Relaxed structures from a DFT study of atomic O adsorbed on Ru(10-15) precovered with 1.8 (EtCp) per nm²

They can include metastable forms and reference structures, such as a clean host or a free molecule. Learned potentials proposed many of the starting structures, and made any amorphous part.

A slab (C21H27ORu100), relaxed in rev-vdW-DF2 with the first 50 atoms held:
149
Lattice="14.2115 0 0 -6.4626 11.9131 0 0 0 25" pbc="T T F"
Ru 7.378 0.919 6
Ru 6.086 3.301 6
Ru 4.793 5.684 6
Ru 3.501 8.067 6
Ru 2.208 10.449 6
Ru 0.273 0.148 6.134
Ru -1.02 2.53 6.134
Ru -2.312 4.913 6.134
Ru -3.605 7.296 6.134
Ru -4.897 9.678 6.134
Ru 4.793 1.058 6.803
Ru 3.501 3.441 6.803
Ru 2.208 5.824 6.803
Ru 0.916 8.206 6.803
Ru -0.377 10.589 6.803
Ru 11.899 0.287 6.937
Ru 10.607 2.67 6.937
Ru 9.314 5.053 6.937
Ru 8.022 7.435 6.937
Ru 6.729 9.818 6.937
Ru 2.208 1.198 7.607
Ru 0.916 3.581 7.607
Ru -0.377 5.963 7.607
Ru -1.669 8.346 7.607
Ru -2.962 10.729 7.607
Ru 9.314 0.427 7.741
Ru 8.022 2.81 7.741
Ru 6.729 5.192 7.741
Ru 5.437 7.575 7.741
Ru 4.144 9.957 7.741
Ru -0.377 1.338 8.411
Ru -1.669 3.72 8.411
Ru -2.962 6.103 8.411
Ru -4.254 8.485 8.411
Ru -5.547 10.868 8.411
Ru 6.729 0.567 8.544
Ru 5.437 2.949 8.544
Ru 4.144 5.332 8.544
Ru 2.852 7.714 8.544
Ru 1.559 10.097 8.544
Ru 11.25 1.477 9.214
Ru 9.957 3.86 9.214
Ru 8.665 6.242 9.214
Ru 7.372 8.625 9.214
Ru 6.08 11.008 9.214
Ru 4.144 0.706 9.348
Ru 2.852 3.089 9.348
Ru 1.559 5.471 9.348
Ru 0.267 7.854 9.348
Ru -1.026 10.237 9.348
Ru 8.667 1.619 10.023
Ru 7.378 4.003 10.012
Ru 6.083 6.386 10.005
Ru 4.797 8.768 10.005
Ru 3.5 11.155 10.013
Ru 1.567 0.849 10.115
Ru 0.281 3.23 10.127
Ru -1.013 5.612 10.118
Ru -2.315 8.002 10.126
Ru -3.608 10.37 10.129
Ru 6.076 1.767 10.771
Ru 4.794 4.151 10.786
Ru 3.496 6.514 10.809
Ru 2.189 8.907 10.809
Ru 0.918 11.293 10.782
Ru 13.176 0.978 10.941
Ru 11.877 3.367 10.947
Ru 10.613 5.749 10.928
Ru 8.009 10.513 10.941
Ru 9.304 8.119 10.96
Ru 3.472 1.889 11.638
Ru 0.892 6.657 11.596
Ru -1.719 11.389 11.609
Ru 10.597 1.119 11.72
Ru 9.301 3.506 11.708
Ru 2.19 4.278 11.667
Ru 7.999 5.882 11.716
Ru 6.709 8.254 11.71
Ru -0.398 9.031 11.653
Ru 5.404 10.65 11.714
Ru 0.868 2.024 12.332
Ru -0.402 4.383 12.325
Ru -1.659 6.806 12.301
Ru -3.008 9.167 12.341
Ru -4.266 11.568 12.312
Ru 7.982 1.269 12.546
Ru 6.679 3.659 12.465
Ru 5.396 6.007 12.478
Ru 4.158 8.423 12.453
Ru 2.833 10.75 12.465
Ru 12.598 2.201 13.083
Ru 11.289 4.591 13.133
Ru 10.02 6.912 13.147
Ru 8.688 9.378 13.147
Ru 7.418 11.734 13.149
Ru 5.387 1.39 13.225
Ru 4.176 3.848 13.219
Ru 2.94 6.139 13.304
Ru 1.586 8.633 13.292
Ru 0.293 10.937 13.253
H 5.184 8.885 14.419
O 2.095 7.303 14.55
C 8.369 1.009 14.734
C 7.466 2.123 14.756
H 7.779 3.167 14.839
H -0.506 6.886 14.77
H 9.447 1.103 14.874
C 10.213 4.579 15.066
C 9.494 5.859 15.062
C -5.115 10.302 15.145
C -5.768 11.625 15.149
C 1.134 11.714 15.098
C 6.129 1.684 15.18
H 9.74 3.614 15.241
H 8.415 5.941 15.203
H -1.744 9.03 15.194
H 4.125 10.985 15.213
C 6.218 0.223 15.269
C -2.61 4.862 15.322
C 10.462 6.895 15.328
C 8.051 9.313 15.251
C 6.784 9.997 15.278
C 7.025 11.412 15.291
H 1.215 0.631 15.415
H 3.315 1.901 15.363
C -2.453 6.285 15.406
C 5.477 9.308 15.427
H -4.075 10.163 15.442
H 12.761 0.241 15.623
H 8.156 8.285 15.596
H 5.218 3.559 15.662
H -1.852 4.155 15.66
C -1.16 6.988 15.662
H -3.952 7.898 15.694
H 1.577 10.888 15.657
H -0.996 11.532 15.778
C 4.334 10.175 15.932
C -1.286 8.464 16.024
H 3.423 9.568 16.033
C 5.269 2.534 16.09
H 5.609 8.409 16.052
H -0.289 8.893 16.203
C 3.855 1.999 16.321
H -0.614 6.437 16.45
H 3.87 1.011 16.806
H -1.894 8.611 16.931
H 4.566 10.628 16.91
H 3.283 2.681 16.967
H 5.785 2.643 17.065

A slab (C21H27ORu100), relaxed in rev-vdW-DF2 with the first 50 atoms held:
149
Lattice="14.2115 0 0 -6.4626 11.9131 0 0 0 25" pbc="T T F"
Ru 7.378 0.919 6
Ru 6.086 3.301 6
Ru 4.793 5.684 6
Ru 3.501 8.067 6
Ru 2.208 10.449 6
Ru 0.273 0.148 6.134
Ru -1.02 2.53 6.134
Ru -2.312 4.913 6.134
Ru -3.605 7.296 6.134
Ru -4.897 9.678 6.134
Ru 4.793 1.058 6.803
Ru 3.501 3.441 6.803
Ru 2.208 5.824 6.803
Ru 0.916 8.206 6.803
Ru -0.377 10.589 6.803
Ru 11.899 0.287 6.937
Ru 10.607 2.67 6.937
Ru 9.314 5.053 6.937
Ru 8.022 7.435 6.937
Ru 6.729 9.818 6.937
Ru 2.208 1.198 7.607
Ru 0.916 3.581 7.607
Ru -0.377 5.963 7.607
Ru -1.669 8.346 7.607
Ru -2.962 10.729 7.607
Ru 9.314 0.427 7.741
Ru 8.022 2.81 7.741
Ru 6.729 5.192 7.741
Ru 5.437 7.575 7.741
Ru 4.144 9.957 7.741
Ru -0.377 1.338 8.411
Ru -1.669 3.72 8.411
Ru -2.962 6.103 8.411
Ru -4.254 8.485 8.411
Ru -5.547 10.868 8.411
Ru 6.729 0.567 8.544
Ru 5.437 2.949 8.544
Ru 4.144 5.332 8.544
Ru 2.852 7.714 8.544
Ru 1.559 10.097 8.544
Ru 11.25 1.477 9.214
Ru 9.957 3.86 9.214
Ru 8.665 6.242 9.214
Ru 7.372 8.625 9.214
Ru 6.08 11.008 9.214
Ru 4.144 0.706 9.348
Ru 2.852 3.089 9.348
Ru 1.559 5.471 9.348
Ru 0.267 7.854 9.348
Ru -1.026 10.237 9.348
Ru 8.666 1.617 10.029
Ru 7.381 4.001 10.01
Ru 6.086 6.387 10.002
Ru 4.797 8.768 10.012
Ru 3.501 11.153 10.018
Ru 1.57 0.843 10.128
Ru 0.279 3.234 10.11
Ru -1.016 5.619 10.127
Ru -2.312 7.996 10.111
Ru -3.612 10.38 10.127
Ru 6.086 1.76 10.79
Ru 4.792 4.147 10.786
Ru 3.495 6.516 10.81
Ru 2.193 8.907 10.807
Ru 0.918 11.287 10.769
Ru 13.191 1.001 10.932
Ru 11.883 3.356 10.948
Ru 10.588 5.746 10.942
Ru 9.309 8.126 10.939
Ru 7.999 10.514 10.965
Ru 3.476 1.886 11.639
Ru 0.888 6.656 11.592
Ru -0.399 9.024 11.646
Ru -1.723 11.406 11.606
Ru 10.595 1.121 11.712
Ru 9.305 3.51 11.707
Ru 2.194 4.285 11.668
Ru 8.001 5.874 11.711
Ru 6.699 8.269 11.714
Ru 5.41 10.644 11.725
Ru 0.929 2.045 12.302
Ru -0.423 4.429 12.319
Ru -1.703 6.772 12.321
Ru -2.976 9.18 12.313
Ru -4.288 11.549 12.335
Ru 4.152 8.424 12.446
Ru 6.678 3.653 12.458
Ru 5.4 6.01 12.485
Ru 2.829 10.745 12.474
Ru 8.002 1.268 12.585
Ru 12.604 2.204 13.137
Ru 11.308 4.601 13.087
Ru 10.012 6.971 13.146
Ru 8.724 9.321 13.149
Ru 7.399 11.787 13.147
Ru 4.187 3.837 13.217
Ru 0.254 10.911 13.22
Ru 5.427 1.417 13.254
Ru 2.942 6.128 13.304
Ru 1.576 8.617 13.291
O 2.08 7.28 14.54
H 6.663 6.24 14.561
H 9.61 3.167 14.701
C 8.448 0.56 14.773
C 7.884 1.879 14.796
H 1.71 3.026 14.792
H 9.512 0.349 14.883
H 8.081 4.016 14.884
C 12.754 0.042 15.086
C 12.067 1.34 15.093
C 6.441 1.73 15.116
C -3.694 7.91 15.121
C -4.419 9.194 15.12
C 0.961 11.484 15.133
H 2.824 0.823 15.235
C 8.633 3.118 15.222
H 5.558 8.394 15.194
C -0.057 0.299 15.321
C 6.173 0.309 15.262
H 11.008 1.465 15.302
C -1.151 2.357 15.324
C 9.541 6.862 15.29
C 8.235 7.467 15.319
C 8.39 8.894 15.281
H 5.778 11.008 15.259
C 0.131 1.72 15.404
H -2.637 7.824 15.368
H -3.94 10.136 15.389
C 6.945 6.751 15.521
H 9.745 5.85 15.64
H 7.618 9.574 15.632
C 1.42 2.423 15.682
H 5.918 2.495 15.697
H -1.333 3.38 15.653
H 1.199 10.596 15.724
H -5.779 11.502 15.677
H -1.17 11.819 15.764
C 5.779 7.631 15.962
C 2.579 1.509 16.065
H 4.868 7.029 16.085
H 7.104 5.92 16.231
H 3.481 2.104 16.273
H 1.236 3.177 16.468
C 8.832 3.156 16.744
H 5.992 8.142 16.914
H 2.348 0.913 16.962
H 9.402 2.28 17.09
H 9.382 4.059 17.05
H 7.866 3.155 17.273

A slab (C21H27ORu100), relaxed in rev-vdW-DF2 with the first 50 atoms held:
149
Lattice="14.2115 0 0 -6.4626 11.9131 0 0 0 25" pbc="T T F"
Ru 7.378 0.919 6
Ru 6.086 3.301 6
Ru 4.793 5.684 6
Ru 3.501 8.067 6
Ru 2.208 10.449 6
Ru 0.273 0.148 6.134
Ru -1.02 2.53 6.134
Ru -2.312 4.913 6.134
Ru -3.605 7.296 6.134
Ru -4.897 9.678 6.134
Ru 4.793 1.058 6.803
Ru 3.501 3.441 6.803
Ru 2.208 5.824 6.803
Ru 0.916 8.206 6.803
Ru -0.377 10.589 6.803
Ru 11.899 0.287 6.937
Ru 10.607 2.67 6.937
Ru 9.314 5.053 6.937
Ru 8.022 7.435 6.937
Ru 6.729 9.818 6.937
Ru 2.208 1.198 7.607
Ru 0.916 3.581 7.607
Ru -0.377 5.963 7.607
Ru -1.669 8.346 7.607
Ru -2.962 10.729 7.607
Ru 9.314 0.427 7.741
Ru 8.022 2.81 7.741
Ru 6.729 5.192 7.741
Ru 5.437 7.575 7.741
Ru 4.144 9.957 7.741
Ru -0.377 1.338 8.411
Ru -1.669 3.72 8.411
Ru -2.962 6.103 8.411
Ru -4.254 8.485 8.411
Ru -5.547 10.868 8.411
Ru 6.729 0.567 8.544
Ru 5.437 2.949 8.544
Ru 4.144 5.332 8.544
Ru 2.852 7.714 8.544
Ru 1.559 10.097 8.544
Ru 11.25 1.477 9.214
Ru 9.957 3.86 9.214
Ru 8.665 6.242 9.214
Ru 7.372 8.625 9.214
Ru 6.08 11.008 9.214
Ru 4.144 0.706 9.348
Ru 2.852 3.089 9.348
Ru 1.559 5.471 9.348
Ru 0.267 7.854 9.348
Ru -1.026 10.237 9.348
Ru 8.672 1.619 10.006
Ru 7.381 4.006 10.009
Ru 6.083 6.385 10.022
Ru 4.794 8.763 10.009
Ru 3.5 11.155 10.004
Ru 1.569 0.845 10.117
Ru 0.274 3.231 10.129
Ru -1.02 5.61 10.122
Ru -2.304 7.994 10.122
Ru -3.602 10.393 10.127
Ru 6.093 1.76 10.786
Ru 4.792 4.135 10.782
Ru 3.497 6.527 10.779
Ru 2.196 8.893 10.81
Ru 0.9 11.291 10.813
Ru 13.18 0.978 10.939
Ru 11.884 3.358 10.935
Ru 10.599 5.757 10.92
Ru 9.296 8.122 10.925
Ru 8.009 10.517 10.936
Ru 3.476 1.887 11.647
Ru 2.155 4.261 11.608
Ru -0.392 9.034 11.59
Ru 10.58 1.121 11.712
Ru 9.281 3.5 11.724
Ru 8.009 5.879 11.719
Ru 0.886 6.663 11.655
Ru 6.716 8.276 11.716
Ru 5.405 10.632 11.714
Ru -1.683 11.421 11.669
Ru 0.901 2.034 12.313
Ru -0.409 4.377 12.321
Ru -3.011 9.202 12.308
Ru -4.295 11.545 12.329
Ru -1.699 6.799 12.382
Ru 7.981 1.245 12.479
Ru 6.709 3.61 12.459
Ru 4.092 8.425 12.464
Ru 2.868 10.807 12.454
Ru 5.43 6.015 12.554
Ru 12.603 2.18 13.148
Ru 11.275 4.603 13.114
Ru 10.006 6.981 13.127
Ru 8.7 9.346 13.076
Ru 7.41 11.731 13.139
Ru 5.503 1.409 13.218
Ru 4.139 3.776 13.243
Ru 2.857 6.195 13.244
Ru 1.638 8.534 13.294
Ru 0.281 11.029 13.303
H 3.932 11.257 14.442
O 0.773 9.672 14.546
C -1.77 6.8 14.627
C 5.916 5.344 14.743
C 5.323 6.645 14.739
H 6.991 5.17 14.842
H 5.887 7.572 14.849
H -2.577 9.566 14.802
C -1.962 5.362 14.931
H -0.829 7.297 14.892
C -3.054 7.464 14.979
C 0.147 0.668 15.132
C -0.49 1.996 15.122
C 4.91 4.336 15.147
C 3.898 6.506 15.1
H -1.137 4.722 15.243
H 9.067 9.401 15.165
C 12.046 0.385 15.294
H 9.429 1.49 15.275
C 12.303 1.801 15.284
C 3.648 5.078 15.252
C 10.871 5.145 15.265
C 10.201 6.441 15.293
C 6.844 11.604 15.27
H 1.19 0.518 15.409
H 3.88 1.689 15.419
H 0.054 2.905 15.38
C 4.251 11.657 15.45
C -3.039 8.869 15.533
H 11.594 2.54 15.649
H 6.96 10.571 15.599
H 6.192 2.708 15.678
H 3.373 7.267 15.682
H 10.453 4.262 15.751
H 2.776 4.685 15.776
H 9.243 6.604 15.791
C 9.61 0.656 15.974
C -4.385 9.404 15.991
H 8.669 0.097 16.067
C 5.295 3.213 16.09
H 4.354 10.749 16.069
H -4.309 10.443 16.34
C 4.202 2.177 16.358
H -2.345 8.871 16.397
H 3.31 2.634 16.816
H 9.391 8.792 16.796
H 9.868 1.074 16.96
H 4.567 1.395 17.039
H 5.612 3.662 17.053
